Relaxed surfaces of HgSn15S16 (Cmc21)

Miller indices refer to the conventional cell with roughly a = 15.8 Å, b = 17.9 Å, c = 11.1 Å. A slab's termination, or an adsorbate's site, needn't be the most stable one. Unless it was free, the lattice is the bulk crystal's, which may come from another functional.

A (001) slab (2 Hg, 32 S and 30 Sn atoms), relaxed in r2SCAN+rVV10 with the first 32 atoms held:
64
Lattice="11.9698 0 0 -1.5193 11.873 0 0 0 22.824" pbc="T T F"
Hg 8.539 3.02 9.619
S 0.366 2.274 9.73
S -0.331 8.199 9.725
S 2.276 11.161 9.725
S 8.241 11.221 9.73
S 6.209 2.2 9.805
S 3.012 5.238 9.762
S 9.056 5.435 9.805
S 5.637 8.221 9.762
Sn 2.956 2.607 10.106
Sn -0.321 5.588 10.089
Sn 5.591 5.615 10.119
Sn 2.248 8.557 10.11
Sn 8.24 8.61 10.106
Sn -1.144 11.543 10.094
Sn 4.867 11.483 10.089
Sn 2.576 0.389 12.709
Sn 8.581 0.392 12.705
Sn 5.223 3.308 12.722
Sn 11.151 3.312 12.705
Sn 1.833 6.203 12.723
Sn 7.832 6.272 12.722
Sn 4.531 9.267 12.723
Sn 10.391 9.268 12.709
S 0.978 9.675 12.953
S 5.184 0.692 13.079
S 11.182 0.693 13.082
S 1.788 3.619 13.058
S 7.806 3.665 13.067
S 4.427 6.639 13.109
S 10.422 6.643 13.079
S 7.088 9.64 13.058
Sn 0.073 2.592 7.17
Sn 5.929 2.588 7.217
Sn 2.634 5.589 7.202
Sn 8.636 5.663 7.217
Sn -0.721 8.553 7.183
Sn 5.241 8.551 7.202
Sn 1.875 11.503 7.183
Sn 7.888 11.471 7.17
S 9.478 2.193 7.415
S 3.356 2.269 7.529
S 0.037 5.232 7.535
S 2.644 8.209 7.532
S 8.626 8.256 7.529
S -0.724 11.173 7.535
S 5.266 11.172 7.535
S 6.035 5.224 7.578
Hg 1.974 8.798 15.093
S 2.218 0.647 15.271
S 8.182 0.717 15.259
S 4.806 3.654 15.28
S 10.778 3.666 15.259
S 7.436 6.642 15.28
S 10.091 9.591 15.271
S 1.398 6.419 15.363
S 4.261 9.671 15.363
Sn 11.594 0.331 15.626
Sn 5.574 0.406 15.632
Sn 2.199 3.263 15.629
Sn 8.19 3.327 15.622
Sn 10.755 6.293 15.632
Sn 7.493 9.278 15.629
Sn 4.85 6.267 15.65

A (110) slab (2 Hg, 32 S and 30 Sn atoms), relaxed in r2SCAN+rVV10 with the first 16 atoms held:
64
Lattice="11.1292 0 0 0 11.9698 0 0 0 25.4925" pbc="T T F"
S 2.031 4.427 12.044
S 4.248 7.439 12.047
S 2.001 10.422 12.039
S 4.291 1.394 12.245
Sn 4.606 4.86 12.425
Sn 1.644 7.832 12.411
Sn 4.575 10.772 12.397
Sn 1.644 1.833 12.48
Sn 7.209 8.617 13.012
Sn 7.209 2.618 13.082
Sn 10.17 5.591 13.068
Sn 10.14 11.648 13.095
S 9.856 9.056 13.247
S 9.813 3.012 13.445
S 7.596 6.023 13.449
S 7.565 0.028 13.453
S 9.868 2.681 7.527
S 7.544 5.653 7.591
S 9.785 8.633 7.579
Sn 10.055 11.244 7.614
S 7.491 11.672 7.595
Sn 7.314 2.349 7.662
Sn 10.109 5.303 7.709
Sn 7.218 8.259 7.687
S 1.806 1.082 9.012
S 4.371 4.365 8.955
S 1.949 7.267 9.264
Sn 1.876 4.763 9.398
S 4.32 10.266 9.359
Sn 1.81 10.543 9.416
Sn 4.446 7.705 9.454
Hg 3.943 2.151 9.879
Sn 10.654 2.255 9.971
Sn 6.971 5.263 10.111
Sn 10.277 8.372 10.128
Sn 7.146 11.455 10.162
S 7.515 2.697 10.291
S 7.589 8.764 10.337
S 9.815 11.688 10.271
S 9.764 5.741 10.361
S 4.199 4.709 15.132
S 2.024 1.686 15.155
S 1.95 7.754 15.201
S 4.25 10.733 15.221
Sn 1.581 10.965 15.33
Sn 4.712 2.079 15.364
Sn 1.406 5.188 15.382
Sn 5.09 8.196 15.521
Hg 9.507 8.299 15.614
Sn 10.01 2.746 16.039
S 9.884 0.184 16.133
Sn 7.441 5.687 16.095
Sn 7.375 11.877 16.076
S 7.514 3.184 16.228
S 9.935 6.086 16.538
S 7.371 9.369 16.481
Sn 1.653 2.191 17.805
Sn 4.544 5.147 17.784
Sn 1.75 8.102 17.83
S 4.22 1.818 17.913
S 1.98 4.797 17.901
S 1.926 10.748 17.898
Sn 4.49 11.176 17.878
S 4.304 7.769 17.965

A (021) slab (4 Hg, 64 S and 60 Sn atoms), relaxed in r2SCAN+rVV10 with the first 57 atoms held:
128
Lattice="15.8171 0 0 -7.9085 14.3035 0 0 0 27.0157" pbc="T T F"
S -4.011 10.855 11
S 0 10.886 11.043
S 4.011 10.855 11
S 7.909 10.874 11.016
Sn 1.945 3.026 11.276
Sn 13.872 3.026 11.276
Sn 5.867 2.989 11.351
Sn 9.95 2.989 11.351
Sn 0 6.729 11.418
Sn 3.927 6.733 11.379
Sn 11.89 6.733 11.379
Hg 7.909 5.968 11.58
Sn -2.041 9.544 12.091
Sn 2.041 9.544 12.091
Sn 5.964 9.478 12.143
Sn 9.853 9.478 12.143
Sn -3.998 13.235 12.211
Sn 3.998 13.235 12.211
Sn 7.909 13.224 12.206
Sn 0 13.252 12.212
S -1.973 5.362 12.498
S 1.973 5.362 12.498
S 5.753 5.353 12.636
S 10.064 5.353 12.636
S 0 2.218 12.878
S 3.898 2.199 12.863
S 7.909 2.248 12.885
S 11.919 2.199 12.863
S -2.155 11.298 14.131
S 2.155 11.298 14.131
S -5.936 11.165 14.168
S 5.936 11.165 14.168
S 0 7.878 14.521
S -3.944 8.044 14.516
S 3.944 8.044 14.516
S 7.909 8.037 14.506
Sn 1.995 0.216 14.765
Sn 5.934 0.189 14.819
Sn 9.883 0.189 14.819
Sn 13.823 0.216 14.765
Sn 0 3.878 14.924
Sn 3.91 3.885 14.934
Sn 11.907 3.885 14.934
Sn 7.909 3.89 14.95
Hg 0 10.395 14.954
Sn 5.934 6.699 15.614
Sn 9.883 6.699 15.614
Sn -1.995 6.652 15.651
Sn 1.995 6.652 15.651
Sn -3.982 10.36 15.745
Sn 3.982 10.36 15.745
Sn 7.909 10.397 15.733
S 1.949 2.509 16.04
S 13.868 2.509 16.04
S 5.922 2.552 16.038
S 9.896 2.552 16.038
S 7.909 13.673 16.202
S 2.247 2.905 7.066
S 13.59 2.907 7.07
S 5.941 2.714 7.239
S 9.891 2.71 7.243
Hg 0.01 2.005 7.429
S 7.914 13.746 7.419
S -3.952 13.892 7.458
S 0.007 13.915 7.508
S 3.963 13.89 7.459
Sn 5.852 5.322 7.627
Sn 9.973 5.322 7.626
Sn -1.949 5.452 7.765
Sn 1.958 5.451 7.764
Sn -4.012 9.732 8.506
Sn 4.016 9.731 8.508
Sn 7.911 9.706 8.527
Sn -5.912 12.586 8.534
Sn -1.968 12.625 8.533
Sn 1.979 12.622 8.533
Sn 5.923 12.584 8.533
Sn 0 9.788 8.551
Sn 3.964 1.903 8.719
Sn 11.869 1.902 8.72
Sn 7.914 1.991 8.764
S 7.912 5.074 9.187
S 5.953 8.198 9.228
S 9.872 8.195 9.214
S -1.982 8.28 9.259
S 1.981 8.278 9.257
S 0.004 4.925 9.442
S 3.94 5.001 9.424
S 11.882 5.001 9.423
S -5.96 14.049 10.668
S -1.989 14.056 10.713
S 1.993 14.054 10.713
S 5.964 14.05 10.665
S -3.957 13.687 16.315
S -0.001 13.673 16.316
S 3.955 13.688 16.316
S -1.961 8.421 17.566
S 1.956 8.421 17.568
S 5.906 8.429 17.615
S 9.904 8.426 17.62
S -0.001 5.19 17.831
S 3.88 5.096 17.917
S 11.926 5.097 17.89
S 7.905 5.167 17.866
Sn -1.939 11.495 18.236
Sn 1.922 11.491 18.232
Sn -5.854 11.482 18.324
Sn 5.84 11.482 18.321
Sn 3.996 0.821 18.47
Sn 7.907 0.805 18.483
Sn 11.816 0.823 18.467
Sn -1.934 3.607 18.538
Sn 1.922 3.594 18.535
Sn 5.933 3.63 18.545
Sn 9.879 3.632 18.542
Hg 7.908 14.295 18.848
Sn -3.902 8.067 19.298
Sn -0.004 8.072 19.279
Sn 3.895 8.063 19.293
Sn 7.903 8.118 19.312
S -1.961 13.819 19.527
S 1.957 13.816 19.523
S -5.688 13.781 19.703
S 5.684 13.782 19.695
S -3.871 10.654 19.774
S -0.01 10.671 19.77
S 3.854 10.657 19.77
S 7.899 10.712 19.775

A (112) slab (6 Hg, 96 S and 90 Sn atoms), relaxed in r2SCAN+rVV10 with the first 117 atoms held:
192
Lattice="11.9698 0 0 3.0386 26.2246 0 0 0 32.398" pbc="T T F"
S 4.016 11.175 11.637
S 10.126 11.251 11.717
S 4.531 3.088 11.903
S 10.576 2.927 12.026
Sn 6.428 22.547 12.179
Sn 12.432 22.546 12.184
Sn 1.198 2.91 12.348
Sn 7.11 2.898 12.387
S 3.826 22.98 12.393
S 9.825 22.977 12.391
Sn 4.096 8.729 12.515
Sn 10.1 8.724 12.511
S 10.477 14.935 12.496
S 4.433 15.132 12.451
Sn 1.841 15.39 12.644
Sn 7.898 15.428 12.66
S 6.703 8.612 12.978
S 12.701 8.612 12.981
S 1.188 0.391 13.126
S 7.157 0.387 13.169
Hg 4.95 12.866 13.308
Sn 3.098 19.835 13.455
Sn 8.958 19.84 13.467
S 12.511 20.307 13.503
Sn 3.767 0.23 13.627
Sn 9.759 0.181 13.646
S 6.401 20.32 13.612
S 13.123 12.238 13.725
Sn 6.743 6.092 13.765
Sn 12.67 6.081 13.751
S 7.28 12.202 13.824
Sn 10.533 12.699 13.924
S 9.325 5.915 14.229
S 3.307 5.952 14.201
S 6.834 23.934 14.383
S 12.799 23.881 14.414
Sn 5.657 17.128 14.738
Sn 11.656 17.065 14.768
Sn 9.425 23.797 14.849
S 3.067 17.615 14.903
S 9.062 17.624 14.933
Sn 3.414 23.744 14.88
Sn 9.352 3.408 15.023
Sn 3.353 3.471 14.994
S 9.694 9.531 14.988
S 3.729 9.589 14.967
Sn 7.102 9.977 15.181
Sn 13.114 10.034 15.16
S 5.947 3.24 15.529
S 11.942 3.223 15.503
S 3.404 21.232 15.655
S 9.247 21.331 15.691
Hg 11.578 20.51 15.871
Sn 2.338 14.44 15.978
Sn 8.266 14.444 15.996
Sn 5.995 21.09 16.137
S 12.301 6.85 16.245
S 5.683 14.913 16.157
S 11.701 14.868 16.168
Sn 6.05 0.696 16.294
Sn 11.911 0.69 16.283
S 6.332 6.885 16.269
Sn 9.722 7.337 16.441
Sn 3.73 7.383 16.415
S 2.497 0.424 16.676
S 8.607 0.5 16.756
S 6.05 18.562 16.942
S 12.095 18.401 17.065
Sn 4.908 11.796 17.217
Sn 10.913 11.796 17.223
S 2.307 12.229 17.432
S 8.305 12.226 17.429
Sn 2.717 18.384 17.386
Sn 8.629 18.372 17.426
S 8.958 4.184 17.535
S 2.913 4.381 17.49
Sn 5.615 24.203 17.553
Sn 11.619 24.198 17.55
Sn 12.291 4.64 17.682
Sn 6.379 4.677 17.699
S 8.222 24.086 18.016
S 14.221 24.086 18.02
S 2.708 15.865 18.165
S 8.676 15.861 18.208
Hg 3.431 2.115 18.347
Sn 1.578 9.084 18.494
Sn 7.439 9.089 18.506
S 10.992 9.556 18.541
S 4.882 9.569 18.651
Sn 5.287 15.704 18.666
Sn 11.278 15.654 18.684
S 11.604 1.487 18.764
Sn 8.262 21.566 18.803
Sn 14.189 21.554 18.789
S 5.761 1.452 18.863
Sn 9.014 1.948 18.963
S 4.827 21.426 19.239
S 10.844 21.388 19.267
S 5.314 13.183 19.422
S 11.28 13.13 19.452
Sn 10.136 6.314 19.806
Sn 4.137 6.377 19.777
S 1.547 6.865 19.942
Sn 1.894 12.994 19.918
Sn 7.906 13.046 19.888
S 7.542 6.873 19.972
Sn 4.872 18.945 20.032
S 11.213 25.005 20.027
S 5.248 25.063 20.006
Sn 10.871 18.882 20.061
Sn 8.622 25.451 20.219
Sn 14.633 25.508 20.199
S 13.461 18.697 20.542
S 7.466 18.714 20.568
S 1.885 10.481 20.694
S 7.728 10.58 20.73
Hg 10.058 9.759 20.91
Sn 4.751 7.125 7.35
Sn 10.783 7.051 7.413
S 2.132 7.226 7.509
S 8.16 7.193 7.531
S 11.071 4.608 8.19
Sn 1.711 4.494 8.298
Sn 7.626 4.566 8.45
S 5.009 4.81 8.606
Sn 1.933 16.356 8.958
Sn 7.962 16.365 8.97
S 4.583 16.554 9.202
S 10.583 16.466 9.266
S 5.185 8.38 9.537
Sn 4.107 1.705 9.743
Sn 10.091 1.635 9.791
Sn 1.775 8.041 9.843
Sn 7.723 8.133 9.795
S 11.152 7.673 9.931
S 1.543 2.117 9.961
S 7.543 2.095 10.019
Sn 10.837 13.972 10.046
Sn 4.852 14.1 10.002
S 7.515 14.142 10.34
S 13.504 14.103 10.322
Hg 10.52 5.188 10.721
S 2.027 5.632 10.704
S 7.894 5.739 10.8
Sn 4.649 5.656 11.02
Sn 3.837 25.262 10.951
Sn 9.808 25.278 10.962
S 7.649 17.636 11.198
S 13.596 17.594 11.191
S 13.192 25.619 11.197
S 7.211 25.666 11.173
Sn 1.453 11.128 11.329
Sn 7.555 11.049 11.351
Sn 5.061 17.736 11.513
Sn 11.023 17.659 11.558
Sn 6.974 4.125 20.859
Sn 1.064 4.158 20.895
Sn 4.503 10.762 21.062
S 4.403 4.172 21.223
S 13.83 22.321 21.23
S 7.853 22.386 21.22
S 10.431 4.165 21.283
S 4.056 15.811 21.34
Sn 13.393 16.03 21.349
Sn 5.276 22.816 21.42
Sn 7.483 16.06 21.453
Sn 11.233 22.722 21.465
S 10.114 15.9 21.689
S 4.49 7.67 22.121
S 10.607 7.637 22.191
Sn 7.118 7.824 22.409
Sn 1.324 7.867 22.381
S 10.452 19.645 22.458
S 4.426 19.595 22.562
Sn 10.408 13.459 22.745
Sn 13.779 20.034 22.71
Sn 7.898 20.07 22.704
Sn 4.37 13.712 22.763
S 6.927 13.529 22.939
S 13.002 13.502 22.935
S 1.489 5.327 23.162
S 7.437 5.298 23.168
Sn 4.103 5.406 23.47
Sn 10.021 5.366 23.517
Hg 4.54 17.338 23.574
S 13.059 17.057 23.697
S 7.306 17.083 23.794
Sn 10.37 17.199 23.988
S 4.03 15.221 24.817
S 10.033 14.541 24.984
Sn 7.426 14.811 25.115
Sn 13.339 14.896 25.067
